Relaxed surfaces of Ta3Mo3N4 (P4mm)

Miller indices refer to the conventional cell with roughly a = 3.0 Å, c = 12.7 Å. A slab's termination, or an adsorbate's site, needn't be the most stable one. Unless it was free, the lattice is the bulk crystal's, which may come from another functional.

A (001) slab (3 Mo, 4 N and 3 Ta atoms), relaxed in RPBE with the first 5 atoms held:
10
Lattice="3.0571 0 0 0 3.0571 0 0 0 25.7124" pbc="T T F"
N 1.529 1.529 6.172
Ta 0 0 6.574
Mo 1.529 1.529 8.434
Ta 0 0 10.303
N 1.529 1.529 10.691
N 0 0 12.595
Ta 1.529 1.529 12.941
Mo 0 0 14.891
Mo 1.529 1.529 16.758
N 0 0 17.013

A (001) slab with CO added as an adsorbate (1 C, 12 Mo, 16 N, 1 O and 12 Ta atoms), relaxed in RPBE with the first 20 atoms held:
42
Lattice="6.1142 0 0 0 6.1142 0 0 0 25.7124" pbc="T T F"
N 1.529 1.529 6.172
N 4.586 1.529 6.172
N 1.529 4.586 6.172
N 4.586 4.586 6.172
Ta 0 0 6.574
Ta 3.057 0 6.574
Ta 0 3.057 6.574
Ta 3.057 3.057 6.574
Mo 1.529 1.529 8.434
Mo 4.586 1.529 8.434
Mo 1.529 4.586 8.434
Mo 4.586 4.586 8.434
Ta 0 0 10.303
Ta 3.057 0 10.303
Ta 0 3.057 10.303
Ta 3.057 3.057 10.303
N 1.529 1.529 10.691
N 4.586 1.529 10.691
N 1.529 4.586 10.691
N 4.586 4.586 10.691
N 3.06 0.003 12.594
N 0.002 3.059 12.588
N 3.056 3.054 12.592
N 6.111 6.113 12.592
Ta 1.526 1.524 12.94
Ta 1.533 4.59 12.94
Ta 4.581 4.583 12.94
Ta 4.59 1.533 12.952
Mo 3.058 0.001 14.901
Mo 0.005 3.062 14.896
Mo 3.05 3.056 14.9
Mo 6.113 6.107 14.9
Mo 1.46 1.471 16.731
Mo 4.528 4.517 16.731
Mo 1.606 4.663 16.767
Mo 4.642 1.585 16.873
N 3.085 0.028 17.009
N 2.966 3.042 16.987
N 0.092 3.149 16.962
N 6.099 6.024 16.987
C 4.683 1.626 18.914
O 4.701 1.644 20.072

A (001) slab with CO added as an adsorbate (1 C, 12 Mo, 16 N, 1 O and 12 Ta atoms), relaxed in RPBE with the first 20 atoms held:
42
Lattice="6.1142 0 0 0 6.1142 0 0 0 25.7124" pbc="T T F"
N 0 0 6.194
N 3.057 0 6.194
N 0 3.057 6.194
N 3.057 3.057 6.194
Mo 1.529 1.529 6.449
Mo 4.586 1.529 6.449
Mo 1.529 4.586 6.449
Mo 4.586 4.586 6.449
Mo 0 0 8.316
Mo 3.057 0 8.316
Mo 0 3.057 8.316
Mo 3.057 3.057 8.316
Ta 1.529 1.529 10.269
Ta 4.586 1.529 10.269
Ta 1.529 4.586 10.269
Ta 4.586 4.586 10.269
N 0 0 10.611
N 3.057 0 10.611
N 0 3.057 10.611
N 3.057 3.057 10.611
N 1.529 1.53 12.52
N 4.585 1.53 12.52
N 1.529 4.586 12.52
N 4.585 4.586 12.52
Ta 0 0.001 12.897
Ta 3.057 0.001 12.907
Ta 0 3.058 12.907
Ta 3.057 3.058 12.904
Mo 1.519 1.52 14.783
Mo 4.596 1.52 14.783
Mo 1.519 4.597 14.783
Mo 4.596 4.597 14.783
Ta 3.057 0.002 16.62
Ta 0 3.059 16.62
Ta 3.058 3.059 16.64
Ta 0.001 0.002 16.778
N 1.553 1.556 17.017
N 4.562 1.555 17.017
N 1.554 4.563 17.017
N 4.561 4.564 17.017
C 0.003 0.005 18.962
O 0.005 0.006 20.117

A (001) slab (12 Mo, 16 N and 12 Ta atoms), relaxed in RPBE with the first 20 atoms held:
40
Lattice="6.1142 0 0 0 6.1142 0 0 0 25.7124" pbc="T T F"
N 1.529 1.529 6.172
N 4.586 1.529 6.172
N 1.529 4.586 6.172
N 4.586 4.586 6.172
Ta 0 0 6.574
Ta 3.057 0 6.574
Ta 0 3.057 6.574
Ta 3.057 3.057 6.574
Mo 1.529 1.529 8.434
Mo 4.586 1.529 8.434
Mo 1.529 4.586 8.434
Mo 4.586 4.586 8.434
Ta 0 0 10.303
Ta 3.057 0 10.303
Ta 0 3.057 10.303
Ta 3.057 3.057 10.303
N 1.529 1.529 10.691
N 4.586 1.529 10.691
N 1.529 4.586 10.691
N 4.586 4.586 10.691
N 3.059 0.002 12.591
N 0.003 3.06 12.593
N 3.054 3.055 12.592
N 6.112 6.111 12.592
Ta 1.525 1.524 12.945
Ta 4.59 1.532 12.945
Ta 1.532 4.589 12.944
Ta 4.581 4.582 12.945
Mo 3.063 0.006 14.894
Mo 0.006 3.063 14.894
Mo 3.052 3.054 14.895
Mo 6.111 6.109 14.895
Mo 1.463 1.465 16.763
Mo 4.65 1.592 16.763
Mo 4.522 4.52 16.763
Mo 1.593 4.651 16.763
N 3.107 0.05 16.997
N 3.009 3.008 16.998
N 0.05 3.107 16.999
N 6.065 6.066 16.998
